Relaxed structures from a DFT study of a W vacancy in a stack of monoclinic HfO2(010) between W(110) electrodes

They can include metastable forms and reference structures, such as a clean host or a free molecule. Learned potentials proposed many of the starting structures, and made any amorphous part.

A periodic cell (Hf56O112W74), relaxed in r2SCAN:
242
Lattice="10.59 0 0 -1.6816 10.0883 0 0.0803 -0.7164 30.0287" pbc="T T T"
W 5.747 4.897 0.002
W 6.132 7.577 0.028
W 5.543 2.266 0.09
W 8.522 5.544 0.138
W 0.765 6.188 0.051
W 3.322 6.887 0.1
W 3.207 4.259 0.161
W 4.097 0.487 2.176
W 6.83 1.162 2.154
W 9.54 1.839 2.152
W 1.656 2.496 2.198
W 4.36 3.176 2.242
W 7.081 3.859 2.235
W 9.808 4.511 2.209
W 7.344 6.55 2.216
W -0.534 7.218 2.225
W 2.174 7.902 2.238
W 4.882 8.578 2.184
W 7.619 9.235 2.176
W -0.272 9.909 2.167
W 1.9 5.184 2.256
W 4.652 5.876 2.268
W 8.06 0.165 4.397
W 0.18 0.836 4.425
W 2.883 1.502 4.448
W 5.599 2.173 4.439
W 8.323 2.848 4.416
W 5.862 4.87 4.445
W 8.583 5.541 4.449
W 6.123 7.571 4.421
W 8.832 8.234 4.425
W 0.934 8.915 4.443
W 3.654 9.585 4.435
W 0.442 3.51 4.475
W 3.14 4.192 4.489
W 0.689 6.218 4.467
W 3.397 6.894 4.464
W 6.832 1.171 6.614
W 9.554 1.831 6.64
W 7.108 3.868 6.649
W 4.913 8.59 6.634
W 7.583 9.223 6.634
W 4.101 0.518 6.702
W 4.367 3.193 6.708
W -0.763 4.562 6.716
W 1.897 5.198 6.709
W 4.653 5.896 6.653
W 7.362 6.543 6.666
W -0.55 7.209 6.694
W 2.168 7.904 6.677
W -0.278 9.92 6.676
W 1.637 2.53 6.788
W 8.308 2.882 8.726
W 0.001 0.789 8.847
W 3.197 4.28 8.844
W 3.36 6.908 8.755
W 6.104 7.545 8.838
W 3.666 9.598 8.796
W 8.058 0.194 8.893
W 5.74 2.209 8.887
W 5.912 4.879 8.886
W 8.791 8.221 8.913
W 0.819 8.951 8.866
W 8.587 5.491 9.034
W 0.63 6.329 8.97
W 0.536 3.507 9.097
O 2.203 3.461 10.411
O 0.32 1.861 10.493
O 4.539 4.887 10.529
O 2.491 -0.163 10.616
O 5.519 7.532 10.833
O 3.511 9.69 10.772
O 7.906 0.058 10.864
O 5.74 2.352 10.998
Hf 7.271 8.523 11.424
Hf 3.828 3.041 11.514
Hf 7.807 3.484 11.518
Hf 1.998 8.599 11.577
Hf 1.033 0.653 11.919
Hf 0.169 5.697 11.944
Hf 5.443 5.926 12.041
Hf 6.329 0.592 12.107
O 1.848 6.806 12.537
O 2.732 1.701 12.566
O 7.954 1.855 12.677
O 7.177 6.862 12.666
O 9.229 4.402 12.757
O 8.523 9.473 12.863
O 4.011 4.408 13.028
O 6.611 4.409 13.002
O 1.253 4.471 13.149
O 0.602 9.341 13.125
O 3.199 9.446 13.171
O -0.768 6.847 13.322
O 5.858 9.41 13.255
O 0.12 1.769 13.433
O 5.243 1.87 13.408
O 4.445 6.878 13.468
Hf 8.966 0.72 14.107
Hf 2.723 5.758 14.1
Hf 8.116 5.761 14.065
Hf 3.609 0.713 14.183
Hf 0.11 3.473 14.546
Hf -0.737 8.527 14.544
Hf 5.359 3.538 14.605
Hf 4.53 8.565 14.65
O 3.616 2.481 15.237
O 8.927 2.464 15.181
O 2.757 7.493 15.24
O 8.115 7.49 15.184
O 6.815 4.895 15.542
O 10.307 -0.157 15.619
O 2.338 -0.149 15.623
O 1.528 4.894 15.635
O 9.471 4.899 15.593
O 4.986 -0.128 15.729
O 7.667 -0.122 15.667
O 4.156 4.915 15.683
O 6.278 2.456 16.046
O 0.145 7.488 16.031
O 0.983 2.462 16.057
O 5.46 7.494 16.076
Hf 2.726 3.523 16.748
Hf 8.025 3.506 16.688
Hf 1.882 8.549 16.749
Hf 7.204 8.55 16.705
Hf 0.146 5.75 17.139
Hf 0.982 0.72 17.156
Hf 6.297 0.725 17.182
Hf 5.44 5.771 17.174
O 2.722 1.763 17.808
O 8.034 1.784 17.799
O 1.871 6.816 17.833
O 7.197 6.806 17.796
O 9.308 4.383 18.145
O 4.006 4.392 18.209
O 6.656 4.369 18.235
O 3.177 9.418 18.219
O 8.475 9.425 18.161
O 1.36 4.377 18.279
O 0.521 9.417 18.265
O 5.832 9.415 18.273
O 0.086 1.771 18.649
O -0.747 6.805 18.637
O 5.379 1.782 18.656
O 4.534 6.82 18.653
Hf 3.638 0.741 19.32
Hf 8.928 0.726 19.308
Hf 2.788 5.784 19.334
Hf 8.092 5.754 19.295
Hf -0.744 8.531 19.742
Hf 0.075 3.508 19.754
Hf 5.365 3.526 19.75
Hf 4.547 8.566 19.766
O 3.618 2.488 20.387
O 8.91 2.476 20.374
O 2.815 7.506 20.443
O 8.11 7.486 20.384
O 6.793 4.906 20.742
O 10.295 -0.154 20.841
O 2.363 -0.15 20.769
O 7.644 -0.14 20.764
O 1.503 4.923 20.789
O 4.999 -0.131 20.88
O 4.149 4.9 20.906
O 9.443 4.899 20.874
O 0.987 2.468 21.221
O 6.262 2.458 21.224
O 0.173 7.506 21.238
O 5.477 7.477 21.209
Hf 2.706 3.533 21.92
Hf 7.982 3.521 21.887
Hf 7.191 8.538 21.873
Hf 1.896 8.584 21.924
Hf 1.005 0.707 22.309
Hf 6.247 0.765 22.369
Hf 0.145 5.777 22.361
Hf 5.412 5.791 22.381
O 2.737 1.786 22.944
O 8.015 1.763 22.954
O 7.172 6.838 23.051
O 1.868 6.878 23.085
O 5.814 9.352 23.317
O 1.336 4.379 23.443
O 6.601 4.352 23.353
O 9.27 4.357 23.401
O 8.51 9.34 23.372
O 0.537 9.444 23.437
O 3.176 9.458 23.402
O 3.942 4.442 23.456
O 0.104 1.735 23.774
O -0.714 6.82 23.849
O 5.351 1.863 23.874
O 4.485 6.855 23.854
Hf 8.907 0.621 24.367
Hf 3.585 0.808 24.529
Hf 8.098 5.736 24.463
Hf 2.746 5.802 24.542
Hf -0.01 3.423 24.938
Hf 4.558 8.657 24.912
Hf 5.279 3.591 24.996
Hf -0.651 8.596 25.01
O 7.371 0.139 25.619
O 9.077 2.169 25.623
O 3.473 2.55 25.644
O 6.681 5 25.73
O 2.379 -0.112 25.925
O 4.945 -0.03 25.941
O 1.312 4.955 25.919
O 8.585 7.186 25.891
O 3.085 7.413 25.954
O 10.129 -0.393 26.089
O 9.257 4.63 26.137
O 3.957 4.948 26.227
O 5.836 7.607 26.297
O 0.528 7.582 26.421
O 0.848 2.413 26.514
O 6.133 2.675 26.6
Hf 2.445 3.611 27.09
Hf 1.974 8.902 27.164
Hf -0.209 5.955 27.322
Hf 6.417 0.759 27.381
Hf 9.929 1.251 27.385
Hf 7.495 4.093 27.37
Hf 7.497 8.092 27.361
Hf 4.511 6.586 27.495
O 8.241 -0.266 27.909
O 8.206 2.188 27.915
O 4.008 8.74 27.887
O 8.517 6.018 28.229
O 0.632 4.348 28.338
O 6.004 5.298 28.26
O 4.509 0.863 28.428
O 2.336 2.418 28.765
W 8.158 -0.577 29.941
W 2.996 0.726 29.878
W 8.376 2.219 29.944
W 0.522 2.73 29.948
W 3.726 8.728 29.889
W 0.318 0.017 29.979
W 8.949 7.461 29.963
W 1.021 8.168 29.983

A periodic cell (Hf56O112W74), relaxed in r2SCAN:
242
Lattice="10.59 0 0 -1.6816 10.0883 0 0.0803 -0.7164 30.0287" pbc="T T T"
W 5.669 4.899 0.002
W 6.06 7.578 0.035
W 5.466 2.269 0.086
W 8.445 5.543 0.147
W 0.686 6.191 0.057
W 3.244 6.891 0.097
W 3.13 4.265 0.165
W 4.006 0.494 2.179
W 6.74 1.171 2.157
W 9.447 1.848 2.159
W 1.566 2.504 2.206
W 4.27 3.182 2.247
W 6.987 3.865 2.241
W 9.716 4.516 2.217
W 7.251 6.556 2.223
W -0.626 7.225 2.228
W 2.083 7.909 2.239
W 4.793 8.586 2.186
W 7.527 9.245 2.184
W -0.363 9.918 2.171
W 1.81 5.191 2.261
W 4.559 5.883 2.269
W 7.957 0.175 4.402
W 0.079 0.849 4.433
W 5.492 2.181 4.45
W 8.218 2.857 4.424
W 6.021 7.575 4.425
W 8.73 8.245 4.425
W 0.833 8.928 4.442
W 3.554 9.597 4.435
W 2.78 1.515 4.456
W 0.336 3.52 4.484
W 3.037 4.204 4.5
W 5.758 4.873 4.455
W 8.478 5.548 4.455
W 0.586 6.227 4.47
W 3.3 6.905 4.464
W 6.718 1.184 6.623
W 4.811 8.602 6.637
W 7.474 9.235 6.63
W 1.295 -0.141 6.681
W 3.991 0.537 6.699
W 9.431 1.851 6.655
W 4.24 3.203 6.736
W 6.978 3.864 6.658
W 9.697 4.57 6.729
W 1.77 5.216 6.711
W 4.535 5.899 6.673
W 7.246 6.546 6.67
W -0.658 7.231 6.683
W 2.061 7.928 6.669
W 1.524 2.557 6.81
W 3.246 6.929 8.734
W -0.085 0.82 8.835
W 8.141 2.876 8.776
W 6.01 7.543 8.846
W 3.612 9.577 8.787
W 7.97 0.193 8.906
W 5.535 2.184 8.941
W 2.971 4.348 8.893
W 5.766 4.852 8.9
W 0.489 6.398 8.941
W 8.706 8.241 8.871
W 0.731 8.975 8.88
W 8.442 5.523 9.015
W 0.329 3.524 9.095
O 0.485 1.871 10.438
O 4.445 4.948 10.545
O 2.54 -0.171 10.626
O 1.79 4.029 10.673
O 3.601 9.424 10.77
O 7.919 0.012 10.857
O 5.095 2.093 10.931
O 5.579 7.491 10.855
Hf 7.301 8.499 11.416
Hf 3.492 3.23 11.514
Hf 8.102 3.551 11.571
Hf 2.013 8.561 11.615
Hf 1.076 0.623 11.916
Hf 0.474 5.542 11.862
Hf 6.291 0.648 11.968
Hf 5.541 5.871 12.045
O 2.047 6.721 12.476
O 2.729 1.718 12.61
O 7.984 1.858 12.559
O 7.299 6.82 12.631
O 9.492 4.372 12.772
O 8.569 9.448 12.841
O 6.778 4.366 12.958
O 4.171 4.399 13.055
O 0.651 9.334 13.114
O 3.225 9.457 13.141
O 1.496 4.385 13.247
O 5.883 9.442 13.211
O -0.572 6.774 13.338
O 0.134 1.769 13.389
O 5.437 1.784 13.532
O 4.588 6.859 13.496
Hf 8.986 0.72 14.063
Hf 8.27 5.773 14.055
Hf 3.691 0.735 14.188
Hf 2.87 5.747 14.172
Hf -0.652 8.488 14.523
Hf 0.203 3.456 14.553
Hf 5.48 3.509 14.585
Hf 4.602 8.6 14.607
O 8.956 2.471 15.131
O 3.695 2.5 15.225
O 2.811 7.512 15.212
O 8.189 7.476 15.152
O 6.915 4.893 15.51
O 2.405 -0.155 15.61
O 10.357 -0.165 15.588
O 7.723 -0.111 15.644
O 9.569 4.876 15.6
O 5.046 -0.13 15.735
O 1.617 4.906 15.688
O 4.247 4.915 15.684
O 1.05 2.445 16.052
O 6.33 2.48 16.103
O 0.199 7.494 16.055
O 5.517 7.517 16.063
Hf 8.094 3.505 16.681
Hf 1.945 8.552 16.747
Hf 7.262 8.558 16.679
Hf 2.803 3.515 16.757
Hf 1.036 0.701 17.144
Hf 0.219 5.746 17.149
Hf 6.353 0.728 17.183
Hf 5.512 5.789 17.161
O 2.782 1.749 17.796
O 8.107 1.775 17.784
O 1.94 6.817 17.832
O 7.273 6.81 17.768
O 9.367 4.381 18.147
O 8.528 9.42 18.148
O 4.067 4.394 18.207
O 6.718 4.38 18.23
O 3.228 9.419 18.223
O 1.424 4.367 18.296
O 0.574 9.412 18.263
O 5.89 9.411 18.263
O 0.145 1.763 18.647
O 5.436 1.776 18.669
O -0.686 6.797 18.654
O 4.596 6.818 18.652
Hf 3.683 0.74 19.324
Hf 8.978 0.722 19.303
Hf 2.84 5.78 19.339
Hf 8.141 5.754 19.291
Hf 0.116 3.506 19.749
Hf 5.41 3.532 19.741
Hf -0.704 8.531 19.738
Hf 4.589 8.569 19.758
O 3.65 2.494 20.38
O 8.943 2.472 20.368
O 2.852 7.507 20.442
O 8.138 7.489 20.376
O 6.829 4.907 20.738
O 10.328 -0.157 20.841
O 2.394 -0.148 20.768
O 7.677 -0.141 20.756
O 1.536 4.928 20.795
O 5.031 -0.132 20.881
O 4.185 4.899 20.904
O 9.476 4.895 20.874
O 1.012 2.469 21.226
O 6.287 2.462 21.227
O 0.196 7.509 21.245
O 5.505 7.478 21.21
Hf 2.731 3.533 21.914
Hf 8.008 3.518 21.879
Hf 7.214 8.536 21.867
Hf 1.92 8.581 21.921
Hf 1.023 0.708 22.311
Hf 6.263 0.771 22.372
Hf 0.164 5.778 22.365
Hf 5.432 5.795 22.385
O 2.753 1.785 22.939
O 8.032 1.761 22.951
O 7.188 6.84 23.054
O 1.88 6.88 23.087
O 5.825 9.351 23.315
O 1.348 4.378 23.449
O 6.618 4.352 23.353
O 9.281 4.356 23.4
O 8.52 9.338 23.377
O 0.548 9.442 23.438
O 3.185 9.463 23.402
O 3.951 4.445 23.454
O 0.114 1.729 23.78
O 5.355 1.867 23.875
O -0.706 6.815 23.86
O 4.492 6.853 23.855
Hf 8.908 0.615 24.369
Hf 3.584 0.809 24.528
Hf 8.101 5.727 24.466
Hf 2.745 5.798 24.546
Hf -0.014 3.421 24.936
Hf 4.553 8.658 24.907
Hf 5.271 3.595 24.991
Hf -0.658 8.598 25.01
O 7.358 0.146 25.617
O 9.067 2.169 25.618
O 3.455 2.556 25.641
O 6.665 5.008 25.729
O 2.363 -0.102 25.921
O 4.934 -0.028 25.941
O 1.294 4.957 25.926
O 8.578 7.185 25.902
O 3.068 7.421 25.947
O 10.111 -0.393 26.098
O 9.235 4.626 26.132
O 3.939 4.952 26.227
O 5.813 7.609 26.307
O 0.511 7.591 26.436
O 0.827 2.413 26.522
O 6.101 2.682 26.606
Hf 2.422 3.608 27.09
Hf 1.951 8.918 27.168
Hf -0.249 5.961 27.314
Hf 6.384 0.764 27.38
Hf 9.896 1.26 27.384
Hf 7.461 4.103 27.376
Hf 7.473 8.099 27.362
Hf 4.475 6.594 27.498
O 8.203 -0.263 27.913
O 8.169 2.192 27.911
O 3.972 8.743 27.896
O 8.473 6.006 28.232
O 0.567 4.353 28.344
O 5.955 5.298 28.265
O 4.443 0.852 28.419
O 2.265 2.424 28.772
W 8.086 -0.574 29.944
W 2.923 0.73 29.879
W 8.3 2.221 29.945
W 3.653 8.733 29.894
W 0.244 0.019 29.989
W 0.449 2.737 29.955
W 8.874 7.46 29.967
W 0.946 8.171 29.985

A periodic cell (Hf56O112W74), relaxed in r2SCAN:
242
Lattice="10.59 0 0 -1.6816 10.0883 0 0.0803 -0.7164 30.0287" pbc="T T T"
W 5.732 4.878 -0.002
W 6.119 7.559 0.025
W 5.525 2.247 0.088
W 8.508 5.519 0.141
W 0.75 6.168 0.051
W 3.305 6.867 0.094
W 3.191 4.238 0.16
W 4.079 0.466 2.174
W 6.813 1.141 2.151
W 9.524 1.819 2.156
W 1.637 2.476 2.198
W 4.342 3.155 2.241
W 7.063 3.836 2.236
W 9.791 4.489 2.211
W 7.328 6.528 2.217
W -0.551 7.196 2.224
W 2.157 7.882 2.235
W 4.865 8.556 2.18
W 7.603 9.214 2.176
W -0.29 9.889 2.167
W 1.883 5.163 2.258
W 4.635 5.854 2.265
W 8.043 0.138 4.393
W 0.161 0.814 4.428
W 5.581 2.151 4.438
W 8.305 2.823 4.418
W 5.844 4.843 4.444
W 6.109 7.543 4.417
W 8.815 8.21 4.426
W 0.913 8.892 4.44
W 3.636 9.561 4.431
W 2.864 1.481 4.45
W 0.422 3.488 4.482
W 3.122 4.171 4.49
W 8.566 5.515 4.451
W 0.667 6.197 4.467
W 3.379 6.871 4.463
W 6.818 1.141 6.604
W 4.896 8.562 6.629
W 7.568 9.201 6.631
W 4.074 0.491 6.689
W 9.531 1.807 6.65
W 4.343 3.169 6.711
W 7.087 3.838 6.657
W 9.798 4.534 6.731
W 1.869 5.177 6.711
W 4.642 5.872 6.652
W 7.344 6.513 6.665
W -0.57 7.184 6.697
W 2.144 7.881 6.676
W -0.296 9.901 6.68
W 1.613 2.505 6.791
W 3.34 6.868 8.736
W 5.687 2.105 8.849
W 8.244 2.837 8.761
W 3.138 4.298 8.833
W 6.114 7.498 8.826
W 3.686 9.526 8.778
W 8.048 0.141 8.895
W -0.013 0.778 8.851
W 5.894 4.807 8.908
W 8.795 8.197 8.911
W 0.808 8.952 8.881
W 0.604 6.332 8.997
W 0.468 3.504 9.088
W 8.548 5.461 9.066
O 2.184 3.401 10.372
O 0.258 1.847 10.507
O 2.536 -0.099 10.625
O 4.594 4.745 10.575
O 5.109 1.944 10.783
O 5.596 7.44 10.814
O 3.659 9.32 10.767
O 7.95 -0.004 10.866
Hf 7.307 8.472 11.415
Hf 3.685 3.059 11.628
Hf 8.048 3.59 11.566
Hf 1.981 8.599 11.585
Hf 1.01 0.642 11.921
Hf 6.293 0.607 11.957
Hf 0.235 5.74 11.966
Hf 5.481 5.889 12.062
O 7.887 1.885 12.584
O 1.879 6.835 12.572
O 2.605 1.747 12.69
O 7.182 6.865 12.723
O 9.359 4.427 12.849
O 8.511 9.472 12.871
O 6.69 4.385 12.97
O 4.06 4.449 13.088
O 1.339 4.47 13.137
O 0.599 9.356 13.131
O 3.184 9.522 13.137
O 5.818 9.465 13.231
O 5.216 1.94 13.324
O -0.747 6.878 13.334
O 0.047 1.798 13.385
O 4.469 6.908 13.449
Hf 8.924 0.749 14.067
Hf 2.766 5.784 14.133
Hf 8.155 5.796 14.111
Hf 3.618 0.736 14.19
Hf 0.136 3.485 14.527
Hf 5.394 3.54 14.6
Hf -0.727 8.561 14.556
Hf 4.543 8.606 14.62
O 8.918 2.494 15.147
O 2.775 7.529 15.236
O 8.145 7.502 15.216
O 3.669 2.492 15.263
O 6.839 4.912 15.536
O 2.345 -0.13 15.627
O 10.298 -0.124 15.603
O 1.551 4.911 15.639
O 9.504 4.905 15.608
O 4.996 -0.102 15.721
O 7.672 -0.099 15.657
O 4.182 4.933 15.691
O 1.007 2.467 16.031
O 6.307 2.461 16.035
O 0.163 7.507 16.033
O 5.472 7.521 16.054
Hf 8.045 3.516 16.688
Hf 7.205 8.581 16.703
Hf 2.745 3.538 16.75
Hf 1.894 8.567 16.751
Hf 0.164 5.767 17.144
Hf 0.986 0.739 17.153
Hf 6.306 0.739 17.18
Hf 5.452 5.802 17.171
O 2.723 1.782 17.812
O 8.048 1.796 17.794
O 1.887 6.833 17.833
O 7.202 6.832 17.797
O 4.016 4.41 18.212
O 6.666 4.388 18.224
O 9.319 4.398 18.15
O 3.185 9.436 18.217
O 8.484 9.444 18.157
O 1.372 4.391 18.28
O 0.529 9.435 18.264
O 5.839 9.432 18.27
O 0.091 1.793 18.641
O 5.385 1.802 18.647
O -0.738 6.821 18.636
O 4.541 6.84 18.649
Hf 8.938 0.741 19.31
Hf 3.644 0.757 19.32
Hf 2.798 5.797 19.337
Hf 8.099 5.77 19.291
Hf 5.374 3.543 19.746
Hf -0.736 8.546 19.741
Hf 0.082 3.525 19.755
Hf 4.554 8.582 19.767
O 3.627 2.502 20.386
O 8.918 2.488 20.374
O 2.823 7.52 20.445
O 8.118 7.5 20.383
O 6.8 4.918 20.737
O 2.37 -0.137 20.768
O 7.651 -0.129 20.761
O 10.302 -0.14 20.837
O 1.509 4.936 20.789
O 5.004 -0.116 20.877
O 4.155 4.914 20.904
O 9.448 4.913 20.873
O 0.993 2.479 21.218
O 6.267 2.47 21.219
O 0.178 7.519 21.236
O 5.484 7.488 21.206
Hf 2.71 3.544 21.919
Hf 7.985 3.533 21.885
Hf 7.196 8.548 21.872
Hf 1.9 8.594 21.924
Hf 1.009 0.718 22.309
Hf 6.25 0.779 22.369
Hf 0.148 5.789 22.362
Hf 5.416 5.802 22.381
O 2.739 1.796 22.944
O 8.016 1.774 22.952
O 7.174 6.849 23.053
O 1.868 6.889 23.085
O 5.816 9.363 23.313
O 1.337 4.389 23.442
O 6.604 4.362 23.35
O 9.272 4.367 23.398
O 8.513 9.35 23.369
O 0.539 9.454 23.436
O 3.179 9.468 23.399
O 3.944 4.45 23.454
O 0.103 1.744 23.77
O -0.716 6.83 23.849
O 4.485 6.862 23.849
O 5.35 1.873 23.872
Hf 8.907 0.628 24.365
Hf 3.585 0.815 24.529
Hf 8.099 5.742 24.465
Hf 2.745 5.808 24.543
Hf -0.009 3.429 24.937
Hf 4.559 8.662 24.909
Hf 5.277 3.598 24.997
Hf -0.649 8.603 25.013
O 7.372 0.144 25.618
O 9.075 2.175 25.621
O 3.47 2.556 25.645
O 6.681 5.003 25.73
O 2.378 -0.105 25.924
O 4.946 -0.027 25.938
O 1.31 4.959 25.921
O 8.595 7.184 25.904
O 3.085 7.418 25.949
O 10.126 -0.391 26.085
O 9.256 4.633 26.129
O 3.954 4.952 26.223
O 5.837 7.607 26.292
O 0.53 7.587 26.42
O 0.845 2.415 26.511
O 6.127 2.676 26.599
Hf 2.439 3.612 27.094
Hf 1.974 8.909 27.165
Hf -0.215 5.959 27.317
Hf 6.413 0.76 27.381
Hf 9.926 1.252 27.382
Hf 7.496 4.091 27.369
Hf 7.494 8.093 27.364
Hf 4.511 6.586 27.491
O 8.233 -0.271 27.909
O 8.198 2.18 27.912
O 4.005 8.735 27.887
O 8.513 5.986 28.235
O 0.615 4.342 28.334
O 5.994 5.285 28.261
O 4.491 0.844 28.422
O 2.32 2.404 28.762
W 8.145 -0.594 29.941
W 2.98 0.708 29.877
W 8.362 2.2 29.943
W 0.508 2.709 29.948
W 3.711 8.708 29.887
W 0.301 -0.005 29.976
W 8.935 7.439 29.96
W 1.009 8.147 29.979

A periodic cell (Hf56O112W74), relaxed in r2SCAN:
242
Lattice="10.59 0 0 -1.6816 10.0883 0 0.0803 -0.7164 30.0287" pbc="T T T"
W 0.718 6.165 0.043
W 6.09 7.552 0.018
W 5.496 2.239 0.079
W 8.473 5.517 0.137
W 3.276 6.86 0.087
W 3.162 4.235 0.151
W 6.775 1.134 2.146
W 9.485 1.813 2.144
W 4.044 0.457 2.166
W 1.603 2.469 2.185
W 4.307 3.148 2.229
W 7.024 3.833 2.227
W 9.754 4.484 2.2
W 1.844 5.157 2.244
W 7.29 6.523 2.215
W -0.588 7.191 2.219
W 2.12 7.873 2.231
W 4.831 8.55 2.175
W 7.563 9.207 2.173
W -0.327 9.88 2.159
W 4.599 5.853 2.256
W 7.999 0.133 4.39
W 0.121 0.801 4.413
W 2.821 1.47 4.433
W 5.539 2.14 4.425
W 8.259 2.817 4.404
W 5.799 4.84 4.441
W 8.52 5.511 4.443
W 6.059 7.54 4.425
W 8.774 8.207 4.424
W 0.873 8.881 4.439
W 3.592 9.554 4.429
W 0.379 3.479 4.455
W 3.08 4.169 4.461
W 0.625 6.188 4.458
W 3.339 6.865 4.454
W 6.756 1.146 6.616
W 9.484 1.804 6.628
W 7.03 3.844 6.645
W 4.849 8.551 6.633
W 7.522 9.2 6.636
W 4.042 0.477 6.691
W 1.577 2.499 6.729
W 4.292 3.153 6.662
W 9.75 4.532 6.691
W 1.832 5.168 6.682
W 4.57 5.853 6.669
W 7.298 6.518 6.665
W -0.617 7.183 6.688
W 2.105 7.865 6.676
W -0.338 9.901 6.687
W 8.258 2.854 8.715
W -0.018 0.791 8.845
W 5.571 2.153 8.843
W 3.054 4.144 8.846
W 3.289 6.861 8.77
W 3.607 9.538 8.804
W 8.021 0.204 8.866
W 5.838 4.889 8.854
W 6.026 7.529 8.86
W 8.739 8.186 8.891
W 0.777 8.872 8.869
W 0.361 3.509 8.977
W 0.619 6.242 8.972
W 8.508 5.472 9.062
O 3.669 2.45 9.837
O 0.651 1.978 10.382
O 4.576 4.756 10.58
O 0.755 9.79 10.639
O 5.147 -0.166 10.764
O 7.927 0.071 10.849
O 5.523 7.597 10.88
O 6.06 2.426 11.036
Hf 7.323 8.546 11.414
Hf 7.914 3.496 11.54
Hf 2.082 8.637 11.574
Hf 4.179 2.941 11.688
Hf 1.114 0.717 11.893
Hf 0.23 5.717 11.938
Hf 5.491 5.952 12.017
Hf 6.444 0.597 12.123
O 1.901 6.85 12.54
O 2.793 1.745 12.566
O 7.233 6.878 12.645
O 8.046 1.862 12.72
O 9.313 4.42 12.811
O 8.595 9.511 12.833
O 6.673 4.438 13.002
O 1.331 4.49 13.117
O 4.086 4.454 13.094
O 0.672 9.399 13.145
O 3.28 9.479 13.171
O 5.262 1.94 13.345
O -0.717 6.881 13.316
O 5.945 9.416 13.269
O 0.176 1.812 13.412
O 4.506 6.909 13.46
Hf 9.052 0.734 14.122
Hf 2.779 5.788 14.091
Hf 8.171 5.796 14.064
Hf 3.658 0.726 14.198
Hf 0.167 3.512 14.533
Hf -0.676 8.555 14.532
Hf 5.419 3.603 14.642
Hf 4.593 8.58 14.657
O 9.011 2.476 15.209
O 2.818 7.52 15.245
O 8.162 7.522 15.177
O 3.694 2.497 15.254
O 2.397 -0.124 15.634
O 10.374 -0.139 15.62
O 1.578 4.917 15.619
O 6.87 4.924 15.552
O 9.52 4.927 15.598
O 5.043 -0.1 15.72
O 7.726 -0.104 15.675
O 4.209 4.943 15.712
O 1.047 2.48 16.04
O 6.347 2.464 16.022
O 0.196 7.511 16.023
O 5.511 7.512 16.084
Hf 2.768 3.542 16.747
Hf 8.081 3.523 16.687
Hf 7.254 8.567 16.709
Hf 1.93 8.566 16.751
Hf 0.187 5.774 17.139
Hf 1.028 0.748 17.16
Hf 6.344 0.746 17.186
Hf 5.481 5.799 17.198
O 2.756 1.789 17.818
O 8.066 1.807 17.811
O 1.911 6.835 17.833
O 7.239 6.828 17.805
O 9.346 4.402 18.149
O 4.039 4.411 18.222
O 6.693 4.386 18.237
O 3.216 9.438 18.216
O 8.513 9.447 18.163
O 1.394 4.396 18.274
O 0.559 9.437 18.266
O 5.869 9.433 18.277
O 0.114 1.795 18.643
O 5.407 1.804 18.646
O -0.713 6.825 18.633
O 4.565 6.842 18.661
Hf 8.96 0.741 19.314
Hf 3.67 0.756 19.323
Hf 2.816 5.798 19.341
Hf 8.126 5.766 19.303
Hf -0.715 8.55 19.741
Hf 0.103 3.527 19.753
Hf 5.392 3.542 19.751
Hf 4.576 8.587 19.77
O 3.648 2.499 20.393
O 8.94 2.489 20.38
O 2.84 7.523 20.446
O 8.139 7.499 20.388
O 6.816 4.919 20.743
O 2.386 -0.136 20.77
O 7.669 -0.127 20.766
O 10.318 -0.14 20.84
O 1.524 4.936 20.788
O 5.022 -0.115 20.878
O 4.17 4.914 20.907
O 9.466 4.914 20.873
O 1.009 2.479 21.217
O 6.284 2.468 21.221
O 0.192 7.518 21.237
O 5.499 7.489 21.208
Hf 2.723 3.543 21.919
Hf 7.999 3.53 21.887
Hf 7.21 8.547 21.873
Hf 1.912 8.594 21.925
Hf 1.018 0.72 22.312
Hf 6.259 0.78 22.375
Hf 0.158 5.792 22.366
Hf 5.426 5.804 22.385
O 2.745 1.798 22.946
O 8.023 1.774 22.957
O 7.181 6.85 23.058
O 1.874 6.89 23.087
O 5.823 9.36 23.315
O 1.343 4.389 23.443
O 6.611 4.361 23.352
O 9.278 4.368 23.397
O 8.52 9.349 23.372
O 0.545 9.453 23.438
O 3.184 9.469 23.398
O 3.949 4.451 23.456
O 0.105 1.743 23.769
O 4.487 6.862 23.849
O 5.351 1.874 23.871
O -0.712 6.829 23.851
Hf 8.91 0.624 24.367
Hf 3.586 0.815 24.53
Hf 8.101 5.737 24.468
Hf 2.746 5.806 24.545
Hf -0.01 3.428 24.935
Hf 4.559 8.661 24.909
Hf 5.274 3.599 24.995
Hf -0.65 8.604 25.013
O 7.368 0.147 25.616
O 9.073 2.175 25.619
O 3.465 2.557 25.644
O 6.675 5.006 25.729
O 2.373 -0.102 25.924
O 4.942 -0.029 25.935
O 1.304 4.96 25.921
O 8.595 7.183 25.908
O 3.081 7.419 25.946
O 10.12 -0.391 26.087
O 9.248 4.63 26.124
O 3.946 4.951 26.222
O 5.829 7.606 26.292
O 0.527 7.589 26.421
O 0.839 2.412 26.508
O 6.116 2.675 26.596
Hf 2.429 3.61 27.092
Hf 1.967 8.912 27.165
Hf -0.231 5.962 27.312
Hf 6.4 0.759 27.379
Hf 9.914 1.255 27.378
Hf 7.483 4.09 27.368
Hf 7.484 8.092 27.364
Hf 4.499 6.588 27.491
O 8.22 -0.273 27.907
O 8.183 2.177 27.906
O 3.992 8.736 27.886
O 8.495 5.979 28.23
O 0.585 4.337 28.329
O 5.974 5.277 28.256
O 4.464 0.843 28.407
O 2.291 2.399 28.757
W 8.117 -0.599 29.939
W 2.954 0.7 29.865
W 8.329 2.194 29.938
W 0.479 2.705 29.942
W 3.684 8.701 29.885
W 0.275 -0.011 29.974
W 5.783 4.156 30.02
W 8.902 7.436 29.958
W 0.978 8.143 29.971
